Relaxed structures from a DFT study of S on Mo's site at the coherent twin boundary on (112) in Mo (Im-3m)

They can include metastable forms and reference structures, such as a clean host or a free molecule. Learned potentials proposed many of the starting structures, and made any amorphous part.

A guest at one site (Mo167S), relaxed in r2SCAN with the slip held:
168
Lattice="0 -8.9119 0 8.1861 4.4559 0 0 0 36.1514" pbc="T T T"
Mo 0.907 -6.684 1.244
Mo 3.639 -6.684 1.246
Mo 0.91 -2.228 1.245
Mo 3.64 -2.228 1.243
Mo 6.367 -2.228 1.244
Mo 6.367 2.228 1.244
Mo 0.001 -4.455 2.534
Mo 2.729 -4.456 2.53
Mo 5.462 -4.452 2.53
Mo 0.001 -0.001 2.534
Mo 2.729 0 2.53
Mo 5.462 -0.004 2.53
Mo 1.814 -6.684 3.818
Mo 1.829 -2.228 3.823
Mo 4.553 -2.228 3.83
Mo 7.29 -2.228 3.829
Mo 4.557 2.228 3.828
Mo 7.281 2.228 3.819
Mo 0.92 -4.455 5.106
Mo 3.653 -4.453 5.092
Mo 6.384 -4.446 5.107
Mo 0.92 -0.001 5.106
Mo 3.653 -0.003 5.092
Mo 6.384 -0.01 5.107
Mo 2.749 -6.684 6.341
Mo 2.716 -2.228 6.396
Mo 5.456 -2.228 6.389
Mo 5.459 2.228 6.384
Mo 8.185 2.228 6.386
Mo 0.029 -6.684 6.476
Mo 1.802 -4.467 7.632
Mo 4.534 -4.462 7.636
Mo 7.245 -4.485 7.645
Mo 1.802 0.011 7.632
Mo 4.534 0.006 7.636
Mo 7.245 0.029 7.645
S 0.997 -6.684 8.986
Mo 3.566 -6.684 8.986
Mo 0.876 -2.228 8.986
Mo 3.656 -2.228 8.986
Mo 6.358 -2.228 8.986
Mo 6.321 2.228 8.986
Mo 1.802 -4.467 10.34
Mo 4.534 -4.462 10.336
Mo 7.245 -4.485 10.327
Mo 1.802 0.011 10.34
Mo 4.534 0.006 10.336
Mo 7.245 0.029 10.327
Mo 0.029 -6.684 11.496
Mo 2.749 -6.684 11.631
Mo 2.716 -2.228 11.576
Mo 5.456 -2.228 11.583
Mo 5.459 2.228 11.588
Mo 8.185 2.228 11.586
Mo 0.92 -4.455 12.866
Mo 3.653 -4.453 12.88
Mo 6.384 -4.446 12.865
Mo 0.92 -0.001 12.866
Mo 3.653 -0.003 12.88
Mo 6.384 -0.01 12.865
Mo 1.829 -2.228 14.149
Mo 4.553 -2.228 14.141
Mo 7.29 -2.228 14.143
Mo 4.557 2.228 14.144
Mo 1.814 -6.684 14.154
Mo 7.281 2.228 14.153
Mo 0.001 -4.455 15.438
Mo 2.729 -4.456 15.442
Mo 5.462 -4.452 15.442
Mo 0.001 -0.001 15.438
Mo 2.729 0 15.442
Mo 5.462 -0.004 15.442
Mo 0.907 -6.684 16.728
Mo 3.639 -6.684 16.726
Mo 0.91 -2.228 16.727
Mo 3.64 -2.228 16.729
Mo 6.367 -2.228 16.728
Mo 6.367 2.228 16.728
Mo 1.821 -4.456 18.013
Mo 4.549 -4.457 18.014
Mo 7.278 -4.455 18.014
Mo 1.821 0 18.013
Mo 4.549 0.001 18.014
Mo 7.278 -0.001 18.014
Mo 0.002 -6.684 19.298
Mo 2.73 -6.684 19.3
Mo 0.002 -2.228 19.298
Mo 2.731 -2.228 19.299
Mo 5.459 -2.228 19.299
Mo 5.458 2.228 19.301
Mo 0.912 -4.456 20.587
Mo 3.64 -4.456 20.588
Mo 6.369 -4.457 20.588
Mo 0.912 0 20.587
Mo 3.64 0 20.588
Mo 6.369 0.001 20.588
Mo 1.816 -6.684 21.879
Mo 1.814 -2.228 21.88
Mo 4.544 -2.228 21.878
Mo 7.272 -2.228 21.88
Mo 4.544 2.228 21.879
Mo 7.272 2.228 21.879
Mo 2.72 -4.456 23.16
Mo 5.448 -4.456 23.16
Mo 8.177 -4.456 23.16
Mo 2.72 0 23.16
Mo 5.448 0 23.16
Mo 8.177 0 23.16
Mo 0.915 -6.684 24.449
Mo 3.644 -6.684 24.448
Mo 0.916 -2.228 24.448
Mo 3.644 -2.228 24.447
Mo 6.373 -2.228 24.448
Mo 6.373 2.228 24.448
Mo 1.814 -4.456 25.704
Mo 4.543 -4.455 25.704
Mo 7.271 -4.456 25.704
Mo 1.814 0 25.704
Mo 4.543 -0.001 25.704
Mo 7.271 0 25.704
Mo 0.01 -6.684 27.062
Mo 2.739 -6.684 27.062
Mo 0.008 -2.228 27.062
Mo 2.737 -2.228 27.062
Mo 5.467 -2.228 27.062
Mo 5.467 2.228 27.062
Mo 1.814 -4.456 28.42
Mo 4.543 -4.455 28.42
Mo 7.271 -4.456 28.42
Mo 1.814 0 28.42
Mo 4.543 -0.001 28.42
Mo 7.271 0 28.42
Mo 0.915 -6.684 29.675
Mo 3.644 -6.684 29.675
Mo 0.916 -2.228 29.676
Mo 3.644 -2.228 29.676
Mo 6.373 -2.228 29.675
Mo 6.373 2.228 29.675
Mo 2.72 -4.456 30.964
Mo 5.448 -4.456 30.963
Mo 8.177 -4.456 30.964
Mo 2.72 0 30.964
Mo 5.448 0 30.963
Mo 8.177 0 30.964
Mo 1.816 -6.684 32.244
Mo 1.814 -2.228 32.244
Mo 4.544 -2.228 32.245
Mo 7.272 -2.228 32.244
Mo 4.544 2.228 32.245
Mo 7.272 2.228 32.244
Mo 0.912 -4.456 33.536
Mo 3.64 -4.456 33.535
Mo 6.369 -4.457 33.535
Mo 0.912 0 33.536
Mo 3.64 0 33.535
Mo 6.369 0.001 33.535
Mo 0.002 -6.684 34.825
Mo 2.73 -6.684 34.824
Mo 0.002 -2.228 34.825
Mo 2.731 -2.228 34.824
Mo 5.459 -2.228 34.824
Mo 5.458 2.228 34.822
Mo 1.821 -4.456 36.11
Mo 4.549 -4.457 36.11
Mo 7.278 -4.455 36.11
Mo 1.821 0 36.11
Mo 4.549 0.001 36.11
Mo 7.278 -0.001 36.11

A guest at one site (Mo167S), relaxed in r2SCAN with the slip held:
168
Lattice="0 -8.9119 0 8.1861 4.4559 0 0 0 36.1514" pbc="T T T"
Mo 0.909 -6.687 1.223
Mo 3.653 -6.669 1.239
Mo 0.909 -2.225 1.223
Mo 3.653 -2.243 1.239
Mo 6.374 -2.228 1.229
Mo 6.374 2.228 1.229
Mo 0.001 -4.456 2.5
Mo 2.727 -4.456 2.516
Mo 5.434 -4.456 2.503
Mo 8.167 -4.456 2.532
Mo 2.718 0 2.498
Mo 5.455 0 2.508
Mo 1.816 -6.683 3.794
Mo 1.816 -2.229 3.794
Mo 4.549 -2.228 3.805
Mo 7.275 -2.227 3.806
Mo 4.549 2.228 3.805
Mo 7.275 2.227 3.806
Mo 0.913 -4.456 5.075
Mo 3.642 -4.456 5.082
Mo 6.379 -4.456 5.067
Mo 0.919 0 5.084
Mo 3.643 0 5.067
Mo 6.377 0 5.07
Mo 2.72 -6.684 6.364
Mo 2.72 -2.228 6.364
Mo 5.445 -2.227 6.364
Mo 8.177 -2.229 6.369
Mo 5.445 2.227 6.364
Mo 8.177 2.229 6.369
Mo 1.819 -4.456 7.621
Mo 4.553 -4.456 7.619
Mo 7.279 -4.456 7.62
Mo 1.828 0 7.614
Mo 4.551 0 7.626
Mo 7.275 0 7.623
Mo 0.9 -6.685 8.979
Mo 3.628 -6.684 8.98
Mo 0.9 -2.227 8.979
Mo 3.628 -2.228 8.98
Mo 6.358 -2.228 8.981
Mo 6.358 2.228 8.981
Mo 1.828 -4.456 10.338
Mo 4.555 -4.456 10.336
Mo 7.283 -4.456 10.337
Mo 1.827 0 10.337
Mo 4.557 0 10.337
Mo 7.287 0 10.338
Mo 2.726 -6.685 11.591
Mo 2.726 -2.227 11.591
Mo 5.454 -2.228 11.592
Mo 8.182 -2.227 11.591
Mo 5.454 2.228 11.592
Mo 8.182 2.227 11.591
Mo 0.921 -4.456 12.88
Mo 3.65 -4.456 12.879
Mo 6.379 -4.456 12.879
Mo 0.921 0 12.879
Mo 3.65 0 12.88
Mo 6.378 0 12.88
Mo 1.825 -6.684 14.159
Mo 1.825 -2.228 14.159
Mo 4.554 -2.228 14.159
Mo 7.283 -2.228 14.159
Mo 4.554 2.228 14.159
Mo 7.283 2.228 14.159
Mo -0.001 -4.456 15.451
Mo 2.728 -4.456 15.451
Mo 5.457 -4.456 15.451
Mo 0 0 15.451
Mo 2.728 0 15.451
Mo 5.457 0 15.451
Mo 0.909 -6.684 16.738
Mo 3.638 -6.684 16.738
Mo 0.909 -2.228 16.738
Mo 3.638 -2.228 16.738
Mo 6.367 -2.228 16.739
Mo 6.367 2.228 16.739
Mo 1.819 -4.456 18.024
Mo 4.548 -4.456 18.024
Mo 7.276 -4.456 18.024
Mo 1.819 0 18.024
Mo 4.548 0 18.024
Mo 7.277 0 18.024
Mo 0 -6.684 19.309
Mo 2.729 -6.684 19.309
Mo 0 -2.228 19.309
Mo 2.729 -2.228 19.309
Mo 5.458 -2.228 19.309
Mo 5.458 2.228 19.309
Mo 0.91 -4.456 20.597
Mo 3.639 -4.456 20.597
Mo 6.367 -4.456 20.597
Mo 0.91 0 20.596
Mo 3.639 0 20.597
Mo 6.368 0 20.596
Mo 1.813 -6.684 21.889
Mo 1.813 -2.228 21.889
Mo 4.542 -2.228 21.888
Mo 7.27 -2.228 21.888
Mo 4.542 2.228 21.888
Mo 7.27 2.228 21.888
Mo 2.717 -4.456 23.168
Mo 5.446 -4.456 23.168
Mo 8.175 -4.456 23.168
Mo 2.717 0 23.169
Mo 5.445 0 23.169
Mo 8.174 0 23.168
Mo 0.912 -6.685 24.457
Mo 3.642 -6.683 24.456
Mo 0.912 -2.227 24.457
Mo 3.642 -2.229 24.456
Mo 6.37 -2.228 24.456
Mo 6.37 2.228 24.456
Mo 1.81 -4.456 25.71
Mo 4.537 -4.456 25.71
Mo 7.268 -4.456 25.711
Mo 1.812 0 25.711
Mo 4.541 0 25.71
Mo 7.27 0 25.712
Mo 0.011 -6.684 27.067
Mo 2.738 -6.685 27.068
Mo 0.011 -2.228 27.067
Mo 2.738 -2.227 27.068
Mo 5.467 -2.228 27.067
Mo 5.467 2.228 27.067
Mo 1.819 -4.456 28.427
Mo 4.549 -4.456 28.425
Mo 7.274 -4.456 28.422
Mo 1.81 0 28.433
Mo 4.545 0 28.428
Mo 7.272 0 28.428
Mo 0.918 -6.684 29.683
Mo 3.647 -6.685 29.678
Mo 0.918 -2.228 29.683
Mo 3.647 -2.227 29.678
Mo 6.379 -2.229 29.684
Mo 6.379 2.229 29.684
Mo 2.725 -4.456 30.973
Mo 5.448 -4.456 30.977
Mo 8.181 -4.456 30.981
Mo 2.719 0 30.963
Mo 5.445 0 30.98
Mo 8.182 0 30.966
Mo 4.549 -2.229 32.242
Mo 7.275 -2.228 32.243
Mo 4.549 2.229 32.242
Mo 7.275 2.228 32.243
Mo 1.822 -6.683 32.254
Mo 1.822 -2.229 32.254
Mo 0.911 -4.456 33.532
Mo 3.638 -4.456 33.548
Mo 6.37 -4.456 33.54
Mo 0.92 0 33.55
Mo 3.658 0 33.515
Mo 6.39 0 33.544
Mo 2.729 -6.687 34.825
Mo 2.729 -2.225 34.825
Mo 5.45 -2.227 34.819
Mo 8.171 -2.213 34.809
Mo 5.45 2.227 34.819
Mo 8.171 2.213 34.809
Mo 1.819 -4.456 36.1
Mo 4.56 -4.456 36.095
Mo 7.292 -4.456 36.099
S 1.819 0 36.1
Mo 4.533 0 36.1
Mo 7.264 0 36.105

A guest at one site (Mo167S), relaxed in r2SCAN with the slip held:
168
Lattice="0 -8.9119 0 8.1861 4.4559 0 0 0 36.1514" pbc="T T T"
Mo 0.902 -6.698 1.235
Mo 3.633 -6.698 1.235
Mo 0.905 -2.241 1.233
Mo 3.633 -2.241 1.232
Mo 6.361 -2.242 1.232
Mo 6.361 2.214 1.232
Mo 2.725 -4.466 2.517
Mo 5.456 -4.462 2.516
Mo 2.725 -0.011 2.517
Mo 5.458 -0.016 2.518
Mo 8.184 -0.01 2.524
Mo 8.183 4.446 2.52
Mo 1.816 -6.689 3.812
Mo 1.823 -2.235 3.812
Mo 4.55 -2.231 3.815
Mo 7.287 -2.233 3.824
Mo 4.552 2.219 3.813
Mo 7.278 2.225 3.804
Mo 0.92 -4.453 5.093
Mo 3.654 -4.452 5.082
Mo 6.379 -4.448 5.089
Mo 0.923 0.003 5.086
Mo 3.652 0 5.079
Mo 6.384 -0.005 5.091
Mo 0.027 -6.665 6.436
Mo 2.747 -6.652 6.354
Mo 2.719 -2.228 6.38
Mo 5.457 -2.213 6.382
Mo 5.458 2.236 6.366
Mo 8.184 2.242 6.372
Mo 7.237 -4.48 7.609
Mo 1.823 -4.428 7.638
Mo 4.542 -4.43 7.634
Mo 1.844 0.021 7.607
Mo 4.553 0.027 7.622
Mo 7.281 0.057 7.636
S 0.574 -7.233 8.981
Mo 3.623 -6.635 8.981
Mo 0.896 -2.193 8.981
Mo 3.646 -2.152 8.981
Mo 6.376 -2.158 8.981
Mo 6.319 2.276 8.981
Mo 1.823 -4.428 10.323
Mo 4.542 -4.43 10.328
Mo 4.553 0.027 10.339
Mo 7.281 0.057 10.325
Mo 7.237 -4.48 10.352
Mo 1.844 0.021 10.355
Mo 0.027 -6.665 11.525
Mo 2.747 -6.652 11.607
Mo 2.719 -2.228 11.582
Mo 5.457 -2.213 11.58
Mo 5.458 2.236 11.595
Mo 8.184 2.242 11.589
Mo 0.92 -4.453 12.868
Mo 3.654 -4.452 12.88
Mo 6.379 -4.448 12.872
Mo 0.923 0.003 12.876
Mo 3.652 0 12.882
Mo 6.384 -0.005 12.87
Mo 1.816 -6.689 14.15
Mo 1.823 -2.235 14.15
Mo 4.55 -2.231 14.146
Mo 7.287 -2.233 14.137
Mo 4.552 2.219 14.148
Mo 7.278 2.225 14.158
Mo 2.725 -4.466 15.445
Mo 5.456 -4.462 15.446
Mo 2.725 -0.011 15.444
Mo 5.458 -0.016 15.443
Mo 8.184 -0.01 15.437
Mo 8.183 4.446 15.442
Mo 0.902 -6.698 16.726
Mo 3.633 -6.698 16.726
Mo 0.905 -2.241 16.729
Mo 3.633 -2.241 16.729
Mo 6.361 -2.242 16.729
Mo 6.361 2.214 16.73
Mo 1.814 -4.471 18.014
Mo 4.543 -4.471 18.015
Mo 7.272 -4.47 18.015
Mo 1.815 -0.015 18.014
Mo 4.542 -0.013 18.015
Mo 7.272 -0.015 18.015
Mo 2.724 -6.697 19.299
Mo 2.725 -2.242 19.3
Mo 5.454 -2.242 19.299
Mo 8.182 -2.242 19.299
Mo 5.452 2.215 19.301
Mo 8.182 2.214 19.298
Mo 0.907 -4.467 20.587
Mo 3.635 -4.466 20.587
Mo 6.364 -4.468 20.587
Mo 0.907 -0.011 20.587
Mo 3.636 -0.011 20.587
Mo 6.365 -0.011 20.587
Mo 1.813 -6.69 21.878
Mo 1.812 -2.234 21.878
Mo 4.542 -2.234 21.877
Mo 7.27 -2.233 21.878
Mo 4.541 2.222 21.877
Mo 7.27 2.222 21.878
Mo 2.72 -4.455 23.157
Mo 5.448 -4.454 23.158
Mo 8.177 -4.454 23.158
Mo 2.72 0.002 23.158
Mo 5.448 0.002 23.158
Mo 8.177 0.002 23.157
Mo 0.92 -6.674 24.446
Mo 3.649 -6.673 24.446
Mo 0.92 -2.218 24.446
Mo 3.648 -2.217 24.445
Mo 6.377 -2.217 24.446
Mo 6.377 2.238 24.446
Mo 1.822 -4.433 25.699
Mo 4.551 -4.433 25.699
Mo 7.279 -4.433 25.699
Mo 1.822 0.023 25.699
Mo 4.551 0.022 25.699
Mo 7.28 0.023 25.699
Mo 0.031 -6.639 27.056
Mo 2.76 -6.639 27.056
Mo 0.029 -2.183 27.056
Mo 2.759 -2.184 27.056
Mo 5.488 -2.183 27.056
Mo 5.488 2.273 27.056
Mo 1.822 -4.433 28.414
Mo 4.551 -4.433 28.414
Mo 7.279 -4.433 28.413
Mo 1.822 0.023 28.413
Mo 4.551 0.022 28.414
Mo 7.28 0.023 28.414
Mo 0.92 -6.674 29.667
Mo 3.649 -6.673 29.667
Mo 0.92 -2.218 29.667
Mo 3.648 -2.217 29.668
Mo 6.377 -2.217 29.667
Mo 6.377 2.238 29.667
Mo 2.72 -4.455 30.955
Mo 5.448 -4.454 30.955
Mo 8.177 -4.454 30.955
Mo 2.72 0.002 30.955
Mo 5.448 0.002 30.955
Mo 8.177 0.002 30.956
Mo 1.813 -6.69 32.235
Mo 1.812 -2.234 32.235
Mo 4.542 -2.234 32.236
Mo 7.27 -2.233 32.235
Mo 4.541 2.222 32.236
Mo 7.27 2.222 32.234
Mo 0.907 -4.467 33.526
Mo 3.635 -4.466 33.525
Mo 6.364 -4.468 33.526
Mo 0.907 -0.011 33.526
Mo 3.636 -0.011 33.526
Mo 6.365 -0.011 33.526
Mo 2.724 -6.697 34.814
Mo 2.725 -2.242 34.813
Mo 5.454 -2.242 34.814
Mo 8.182 -2.242 34.814
Mo 5.452 2.215 34.812
Mo 8.182 2.214 34.814
Mo 1.814 -4.471 36.099
Mo 4.543 -4.471 36.098
Mo 7.272 -4.47 36.098
Mo 1.815 -0.015 36.099
Mo 4.542 -0.013 36.098
Mo 7.272 -0.015 36.098

A guest at one site (Mo167S), relaxed in r2SCAN with the slip held:
168
Lattice="0 -8.9119 0 8.1861 4.4559 0 0 0 36.1514" pbc="T T T"
Mo 3.642 -6.688 1.249
Mo 0.912 -2.231 1.25
Mo 3.642 -2.231 1.248
Mo 0.912 -6.688 1.25
Mo 6.374 -2.232 1.252
Mo 6.374 2.225 1.252
Mo 0.003 -4.459 2.533
Mo 2.73 -4.459 2.534
Mo 5.458 -4.459 2.539
Mo 0.007 -0.003 2.53
Mo 2.727 -0.003 2.524
Mo 5.461 -0.003 2.545
Mo 1.824 -6.683 3.835
Mo 1.824 -2.233 3.834
Mo 4.551 -2.235 3.82
Mo 7.283 -2.234 3.828
Mo 4.551 2.231 3.82
Mo 7.282 2.23 3.827
Mo 0.919 -4.456 5.105
Mo 3.642 -4.458 5.1
Mo 6.369 -4.455 5.095
Mo 0.925 -0.001 5.144
Mo 3.673 0.001 5.066
Mo 6.392 0 5.116
Mo 2.698 -6.702 6.409
Mo 2.7 -2.207 6.406
Mo 5.425 -2.217 6.391
Mo 8.14 -2.216 6.4
Mo 5.423 2.223 6.392
Mo 8.137 2.221 6.397
S 1.935 -0.012 7.486
Mo 1.799 -4.448 7.626
Mo 4.575 -4.448 7.614
Mo 7.262 -4.449 7.61
Mo 4.467 0.006 7.637
Mo 7.245 0.008 7.642
Mo 0.878 -6.665 8.981
Mo 3.629 -6.595 9.011
Mo 3.629 -2.286 9.012
Mo 0.879 -2.211 8.975
Mo 6.338 -2.21 8.993
Mo 6.34 2.238 8.993
Mo 1.84 0.01 10.181
Mo 1.806 -4.447 10.334
Mo 4.535 -4.447 10.329
Mo 7.271 -4.447 10.343
Mo 4.58 0.009 10.331
Mo 7.309 0.009 10.34
Mo 0.005 -6.691 11.574
Mo 2.729 -6.689 11.584
Mo 0.006 -2.212 11.573
Mo 2.728 -2.214 11.584
Mo 5.463 -2.219 11.598
Mo 5.463 2.228 11.598
Mo 0.925 0.002 12.834
Mo 3.638 0.002 12.838
Mo 0.927 -4.455 12.871
Mo 3.646 -4.454 12.865
Mo 6.375 -4.455 12.876
Mo 6.389 0.002 12.872
Mo 1.831 -6.688 14.144
Mo 1.831 -2.226 14.143
Mo 4.559 -2.224 14.152
Mo 7.292 -2.234 14.151
Mo 4.559 2.222 14.153
Mo 7.292 2.231 14.151
Mo 0.004 -4.459 15.442
Mo 2.733 -4.459 15.442
Mo 5.46 -4.459 15.438
Mo 0.006 -0.003 15.439
Mo 2.727 -0.003 15.437
Mo 5.457 -0.003 15.433
Mo 0.913 -6.688 16.728
Mo 3.641 -6.689 16.726
Mo 0.913 -2.232 16.728
Mo 3.641 -2.231 16.726
Mo 6.372 -2.232 16.729
Mo 6.372 2.223 16.729
Mo 1.822 -4.461 18.012
Mo 4.551 -4.461 18.014
Mo 7.278 -4.461 18.012
Mo 1.824 -0.005 18.01
Mo 4.549 -0.005 18.012
Mo 7.276 -0.005 18.013
Mo 0.003 -6.689 19.3
Mo 2.73 -6.688 19.299
Mo 0.003 -2.232 19.3
Mo 2.73 -2.232 19.299
Mo 5.458 -2.233 19.3
Mo 5.458 2.224 19.3
Mo 0.908 -4.46 20.587
Mo 3.637 -4.46 20.587
Mo 6.367 -4.46 20.588
Mo 0.909 -0.004 20.588
Mo 3.638 -0.004 20.587
Mo 6.367 -0.004 20.588
Mo 1.811 -6.686 21.88
Mo 1.811 -2.23 21.88
Mo 4.54 -2.23 21.879
Mo 7.268 -2.23 21.88
Mo 4.54 2.226 21.879
Mo 7.268 2.226 21.88
Mo 2.712 -4.456 23.161
Mo 5.441 -4.456 23.16
Mo 8.17 -4.456 23.159
Mo 2.712 0 23.161
Mo 5.441 0 23.16
Mo 8.17 0 23.16
Mo 0.905 -6.681 24.448
Mo 3.634 -6.681 24.449
Mo 0.905 -2.225 24.448
Mo 3.634 -2.225 24.449
Mo 6.363 -2.226 24.449
Mo 6.363 2.231 24.449
Mo 1.801 -4.45 25.704
Mo 4.529 -4.45 25.705
Mo 7.259 -4.449 25.706
Mo 1.801 0.006 25.704
Mo 4.53 0.006 25.705
Mo 7.258 0.006 25.705
Mo 2.72 -6.67 27.063
Mo 2.72 -2.215 27.063
Mo 5.45 -2.215 27.064
Mo 8.178 -2.214 27.063
Mo 5.45 2.241 27.064
Mo 8.178 2.241 27.063
Mo 1.81 -4.449 28.42
Mo 4.54 -4.449 28.421
Mo 7.267 -4.449 28.421
Mo 1.81 0.007 28.421
Mo 4.541 0.007 28.42
Mo 7.268 0.007 28.421
Mo 0.914 -6.68 29.678
Mo 3.643 -6.68 29.678
Mo 0.914 -2.224 29.678
Mo 3.643 -2.224 29.678
Mo 6.372 -2.225 29.679
Mo 6.372 2.232 29.679
Mo 2.722 -4.455 30.967
Mo 5.451 -4.455 30.967
Mo 8.18 -4.455 30.968
Mo 2.722 0.001 30.965
Mo 5.45 0.001 30.967
Mo 8.18 0.001 30.967
Mo 1.819 -6.684 32.248
Mo 1.819 -2.229 32.248
Mo 4.548 -2.229 32.248
Mo 7.276 -2.229 32.247
Mo 4.548 2.227 32.248
Mo 7.276 2.227 32.247
Mo 0.916 -4.458 33.54
Mo 3.646 -4.458 33.538
Mo 6.376 -4.458 33.538
Mo 0.917 -0.002 33.537
Mo 3.644 -0.002 33.539
Mo 6.374 -0.002 33.538
Mo 0.007 -6.688 34.828
Mo 2.735 -6.688 34.828
Mo 0.007 -2.231 34.828
Mo 2.735 -2.23 34.828
Mo 5.463 -2.23 34.827
Mo 5.463 2.224 34.827
Mo 1.827 -4.46 36.115
Mo 4.555 -4.46 36.113
Mo 7.282 -4.46 36.112
Mo 1.826 -0.004 36.117
Mo 4.554 -0.004 36.114
Mo 7.282 -0.004 36.114

A guest at one site (Mo167S), relaxed in r2SCAN with the slip held:
168
Lattice="0 -8.9119 0 8.1861 4.4559 0 0 0 36.1514" pbc="T T T"
Mo 0.902 -6.685 1.229
Mo 0.901 -2.229 1.241
Mo 3.626 -2.229 1.248
Mo 6.356 2.227 1.234
Mo 3.618 -6.685 1.253
Mo 6.366 -2.229 1.255
Mo 0.005 -4.451 2.523
Mo 2.73 -4.461 2.517
Mo 5.449 -4.464 2.513
Mo 0.005 -0.007 2.522
Mo 2.73 0.003 2.516
Mo 5.449 0.006 2.513
Mo 1.824 -6.685 3.823
Mo 1.826 -2.229 3.83
Mo 4.555 -2.229 3.815
Mo 7.271 -2.229 3.783
Mo 4.567 2.228 3.824
Mo 7.279 2.227 3.807
Mo 3.658 -4.454 5.092
Mo 6.384 -4.473 5.059
Mo 0.936 -4.448 5.087
Mo 0.938 -0.011 5.083
Mo 3.658 -0.002 5.092
Mo 6.382 0.016 5.059
Mo 2.743 -6.683 6.385
Mo 0.02 -2.228 6.381
Mo 2.763 -2.228 6.378
Mo 5.515 -2.227 6.373
Mo 5.463 2.229 6.395
S 8.068 -2.219 6.693
Mo 1.902 -4.429 7.623
Mo 4.62 -4.447 7.635
Mo 7.343 -4.435 7.593
Mo 1.901 -0.024 7.621
Mo 4.617 -0.005 7.635
Mo 7.339 -0.014 7.596
Mo 0.931 -6.681 8.966
Mo 3.647 -6.681 8.996
Mo 0.906 -2.225 8.989
Mo 3.625 -2.226 8.986
Mo 6.383 2.232 8.985
Mo 6.318 -2.225 9.06
Mo 1.807 -4.457 10.338
Mo 4.528 -4.471 10.346
Mo 7.268 -4.454 10.317
Mo 1.807 0.005 10.337
Mo 4.529 0.019 10.346
Mo 7.269 0.001 10.318
Mo 2.704 -6.683 11.597
Mo 2.713 -2.227 11.595
Mo 5.449 -2.227 11.572
Mo 8.174 -2.227 11.592
Mo 5.447 2.229 11.596
Mo 8.165 2.229 11.591
Mo 0.906 -4.457 12.875
Mo 3.637 -4.452 12.882
Mo 6.367 -4.452 12.877
Mo 0.905 0.002 12.875
Mo 3.637 -0.003 12.882
Mo 6.367 -0.003 12.877
Mo 1.815 -6.684 14.16
Mo 1.814 -2.228 14.162
Mo 4.541 -2.228 14.167
Mo 7.269 -2.228 14.157
Mo 4.542 2.228 14.158
Mo 7.273 2.228 14.161
Mo 2.719 -4.458 15.45
Mo 5.45 -4.457 15.45
Mo 8.177 -4.457 15.45
Mo 2.719 0.001 15.45
Mo 5.45 0 15.45
Mo 8.178 0 15.45
Mo 0.903 -6.685 16.738
Mo 3.633 -6.685 16.737
Mo 0.905 -2.229 16.737
Mo 3.635 -2.229 16.734
Mo 6.363 -2.229 16.739
Mo 6.36 2.227 16.737
Mo 1.818 -4.456 18.021
Mo 4.545 -4.456 18.022
Mo 7.275 -4.457 18.022
Mo 1.818 -0.002 18.021
Mo 4.545 -0.001 18.022
Mo 7.275 -0.001 18.022
Mo 0.003 -6.685 19.306
Mo 2.73 -6.685 19.308
Mo 0.001 -2.229 19.306
Mo 2.729 -2.229 19.309
Mo 5.458 -2.229 19.305
Mo 5.459 2.227 19.306
Mo 0.914 -4.457 20.594
Mo 3.644 -4.457 20.594
Mo 6.372 -4.457 20.594
Mo 0.914 0 20.594
Mo 3.644 0 20.594
Mo 6.372 -0.001 20.594
Mo 1.822 -6.684 21.884
Mo 1.823 -2.229 21.884
Mo 4.551 -2.228 21.886
Mo 7.279 -2.229 21.885
Mo 4.551 2.227 21.885
Mo 7.279 2.227 21.885
Mo 0.003 -4.456 23.164
Mo 2.731 -4.456 23.164
Mo 5.46 -4.456 23.165
Mo 0.003 0 23.164
Mo 2.731 0 23.164
Mo 5.46 0 23.165
Mo 0.931 -6.684 24.451
Mo 3.66 -6.684 24.451
Mo 0.931 -2.228 24.451
Mo 3.66 -2.228 24.451
Mo 6.389 -2.228 24.452
Mo 6.389 2.228 24.452
Mo 1.837 -4.455 25.705
Mo 4.565 -4.455 25.705
Mo 7.294 -4.455 25.707
Mo 1.837 0.001 25.705
Mo 4.565 0.001 25.705
Mo 7.294 0.001 25.707
Mo 0.034 -6.682 27.06
Mo 2.765 -6.682 27.06
Mo 0.037 -2.226 27.061
Mo 2.764 -2.226 27.06
Mo 5.493 -2.226 27.06
Mo 5.493 2.23 27.061
Mo 1.809 -4.456 28.418
Mo 4.539 -4.455 28.42
Mo 7.266 -4.454 28.42
Mo 1.809 0.002 28.418
Mo 4.539 0 28.42
Mo 7.266 0 28.42
Mo 0.91 -6.684 29.672
Mo 3.637 -6.684 29.672
Mo 0.908 -2.228 29.672
Mo 3.636 -2.228 29.672
Mo 6.366 -2.228 29.673
Mo 6.366 2.228 29.671
Mo 2.708 -4.455 30.96
Mo 5.435 -4.456 30.959
Mo 8.165 -4.457 30.959
Mo 2.708 -0.001 30.96
Mo 5.435 0 30.959
Mo 8.165 0.001 30.959
Mo 1.799 -6.684 32.24
Mo 1.8 -2.228 32.24
Mo 4.532 -2.228 32.243
Mo 7.257 -2.228 32.236
Mo 4.529 2.228 32.24
Mo 7.255 2.228 32.241
Mo 0.895 -4.457 33.53
Mo 3.622 -4.458 33.528
Mo 6.354 -4.457 33.528
Mo 0.895 0 33.53
Mo 3.622 0.001 33.528
Mo 6.354 0 33.528
Mo 2.714 -6.685 34.819
Mo 2.715 -2.229 34.816
Mo 5.44 -2.229 34.814
Mo 8.168 -2.229 34.822
Mo 5.439 2.227 34.821
Mo 8.173 2.227 34.819
Mo 1.809 -4.457 36.1
Mo 4.541 -4.452 36.104
Mo 7.266 -4.455 36.104
Mo 1.809 -0.001 36.099
Mo 4.541 -0.005 36.103
Mo 7.266 -0.003 36.105
